Relaxed point defects in Hg2AsTe5K12 (R-3m)

Each is one defect in a periodic cell, named by the atoms that it adds and removes. Nearby atoms may have rearranged, and its site needn't be the most stable one. Unless it was free, the lattice is the bulk crystal's, which may come from another functional.

One Te vacancy (As6Hg12K72Te29, net moment 0.8 μB), relaxed in r2SCAN+rVV10:
119
Lattice="8.5651 4.9451 0 0 9.8901 0 2.855 1.6484 58.9542" pbc="T T T"
Hg 5.709 3.296 0.678
Hg 2.854 8.241 0.712
Hg 8.564 8.241 0.712
Hg 2.875 4.932 1.295
Hg 8.542 4.932 1.294
Hg 5.708 9.914 1.295
K 2.824 1.63 2.602
K 5.708 6.626 2.603
K 8.592 11.52 2.603
As 2.859 4.94 3.809
As 8.556 4.94 3.809
As 5.708 9.896 3.809
K 5.708 3.295 4.349
K 2.852 8.24 4.551
K 8.563 8.24 4.551
K 2.711 5.025 6.942
K 8.703 5.025 6.942
K 5.707 9.726 6.942
Te 2.852 8.24 8.341
Te 8.562 8.24 8.341
K 2.788 1.61 9.539
K 5.708 6.665 9.539
K 8.626 11.5 9.539
K 2.853 8.241 11.873
K 8.563 8.241 11.873
K 5.708 3.296 12
Te 2.859 1.651 13.05
Te 5.708 6.586 13.05
Te 8.557 11.541 13.05
K 2.837 4.953 14.261
K 8.58 4.953 14.261
K 5.708 9.87 14.261
K 2.857 1.649 16.594
K 5.709 6.589 16.594
K 8.561 11.54 16.594
Te 2.853 4.945 17.756
Te 8.565 4.945 17.756
Te 5.709 9.888 17.756
K 5.709 3.296 18.961
K 2.854 8.241 18.96
K 8.564 8.241 18.96
K 2.854 4.945 21.293
K 8.564 4.945 21.293
K 5.709 9.889 21.293
Te 5.709 3.296 22.456
Te 2.854 8.241 22.456
Te 8.564 8.241 22.456
K 2.854 1.648 23.659
K 5.709 6.593 23.659
K 8.564 11.538 23.659
K 5.71 3.296 25.992
K 2.855 8.242 25.992
K 8.565 8.241 25.992
Te 2.855 1.648 27.154
Te 5.71 6.593 27.154
Te 8.565 11.538 27.154
K 2.855 4.945 28.357
K 8.565 4.945 28.357
K 5.71 9.89 28.357
K 2.855 1.648 30.69
K 5.71 6.593 30.69
K 8.565 11.539 30.69
Te 2.855 4.945 31.852
Te 8.565 4.945 31.852
Te 5.71 9.89 31.852
K 5.71 3.297 33.054
K 2.855 8.242 33.054
K 8.565 8.242 33.054
K 2.856 4.946 35.387
K 8.566 4.946 35.387
K 5.711 9.891 35.387
Te 5.711 3.297 36.549
Te 2.856 8.242 36.549
Te 8.566 8.242 36.549
K 2.856 1.649 37.752
K 5.711 6.594 37.752
K 8.566 11.539 37.752
K 5.712 3.298 40.086
K 2.857 8.243 40.086
K 8.567 8.243 40.086
Te 2.857 1.649 41.248
Te 5.712 6.594 41.248
Te 8.567 11.539 41.248
K 2.857 4.946 42.452
K 8.567 4.946 42.452
K 5.712 9.891 42.452
K 2.857 1.65 44.785
K 5.712 6.595 44.785
K 8.567 11.54 44.785
Te 2.857 4.946 45.949
Te 8.567 4.946 45.949
Te 5.712 9.891 45.949
K 5.712 3.298 47.152
K 2.857 8.243 47.152
K 8.567 8.243 47.152
K 2.857 4.946 49.487
K 8.568 4.946 49.487
K 5.712 9.892 49.487
Te 5.713 3.298 50.65
Te 2.858 8.243 50.65
Te 8.568 8.243 50.65
K 2.857 1.65 51.843
K 5.713 6.595 51.843
K 8.568 11.54 51.843
K 5.712 3.298 54.199
K 2.861 8.243 54.199
K 8.569 8.247 54.199
As 2.858 1.65 55.095
As 5.713 6.595 55.095
As 8.568 11.54 55.095
K 2.858 4.947 56.182
K 8.568 4.947 56.158
K 5.713 9.892 56.182
Hg 2.847 1.644 57.582
Hg 5.718 6.589 57.582
Hg 8.565 11.547 57.582
Hg 5.701 3.291 58.111
Hg 2.862 8.236 58.112
Hg 8.564 8.251 58.112
